Relaxed crystal structures

Mn4GeS2 (I4/mmm), relaxed in r2SCAN:
{"group": "I4/mmm", "cell": {"a": 4.176, "c": 15.572}, "sites": [["Ge", "2a", 0, 0, 0], ["Mn", "8g", 0, 0.5, 0.0976], ["S", "4e", 0, 0, 0.3259]]}

CaMnS2 (P4/nmm), relaxed in r2SCAN:
{"group": "P4/nmm", "origin": 1, "cell": {"a": 4.024, "c": 11.309}, "sites": [["Mn", "2a", 0, 0, 0], ["S", "2c", 0, 0.5, 0.1118], ["Ca", "2c", 0, 0.5, 0.3822], ["S", "2c", 0, 0.5, 0.6307]]}

MnSnS2 (P4/nmm), relaxed in r2SCAN:
{"group": "P4/nmm", "origin": 1, "cell": {"a": 4.093, "c": 13.215}, "sites": [["Mn", "2a", 0, 0, 0], ["S", "2c", 0, 0.5, 0.0948], ["Sn", "2c", 0, 0.5, 0.3918], ["S", "2c", 0, 0.5, 0.5853]]}

MnSnS2 (Pmmn), relaxed in r2SCAN:
{"group": "Pmmn", "origin": 1, "cell": {"a": 4.083, "b": 4.107, "c": 11.811}, "sites": [["Mn", "2a", 0, 0, 0.0006], ["S", "2b", 0, 0.5, 0.1057], ["Sn", "2a", 0, 0, 0.379], ["S", "2a", 0, 0, 0.5955]]}

Pb4MnS5 (Pmmn), relaxed in r2SCAN:
{"group": "Pmmn", "origin": 1, "cell": {"a": 4.226, "b": 4.195, "c": 29.779}, "sites": [["Mn", "2a", 0, 0, -0.0009], ["S", "2b", 0, 0.5, 0.04], ["Pb", "2a", 0, 0, 0.1473], ["S", "2a", 0, 0, 0.2394], ["Pb", "2a", 0, 0, 0.3501], ["S", "2a", 0, 0, 0.4449], ["Pb", "2a", 0, 0, 0.5525], ["S", "2a", 0, 0, 0.6472], ["Pb", "2a", 0, 0, 0.757], ["S", "2a", 0, 0, 0.8491]]}

Mn4As2S (I-4m2), relaxed in r2SCAN:
{"group": "I-4m2", "cell": {"a": 4.107, "c": 17.258}, "sites": [["S", "2a", 0, 0, 0], ["Mn", "2c", 0, 0.5, 0.25], ["Mn", "2d", 0, 0.5, 0.75], ["Mn", "4f", 0, 0.5, 0.0734], ["As", "4e", 0, 0, 0.3359]]}

Mn4As2S (Pmmn), relaxed in r2SCAN:
{"group": "Pmmn", "origin": 1, "cell": {"a": 4.137, "b": 4.144, "c": 16.92}, "sites": [["Mn", "2a", 0, 0, 0], ["As", "2b", 0, 0.5, 0.087], ["Mn", "2a", 0, 0, 0.1778], ["As", "2b", 0, 0.5, 0.7311], ["Mn", "2a", 0, 0, 0.3571], ["Mn", "2a", 0, 0, 0.6438], ["S", "2b", 0, 0.5, 0.4281]]}
